Relaxed surfaces of MgHfAgB3 (P-3m1)

Miller indices refer to the conventional cell with roughly a = 3.1 Å, c = 34.4 Å. A slab's termination, or an adsorbate's site, needn't be the most stable one. Unless it was free, the lattice is the bulk crystal's, which may come from another functional.

A (0001) slab (4 Ag, 12 B, 4 Hf and 4 Mg atoms), relaxed in r2SCAN with the first 18 atoms held:
24
Lattice="3.1041 0 0 -1.552 2.6882 0 0 0 47.3037" pbc="T T F"
Hf 0 0 13.231
B 1.552 0.896 14.971
B 0 1.792 14.973
Hf 0 0 16.711
B 1.552 0.896 18.458
B 0 1.792 18.459
Mg 0 0 20.25
B 1.552 0.896 22.041
B 0 1.792 22.041
Hf 0 0 23.789
B 1.552 0.896 25.527
B 0 1.792 25.529
Hf 0 0 27.269
B 1.552 0.896 29.013
B 0 1.792 29.021
Mg 0 0 30.745
Ag 0 1.792 33
Ag 1.552 0.896 35.298
Ag 1.552 0.896 7.608
Mg 0 0 9.77
B 1.552 0.896 11.483
B 0 1.792 11.489
Mg 0 0 37.506
Ag 0 1.792 39.686
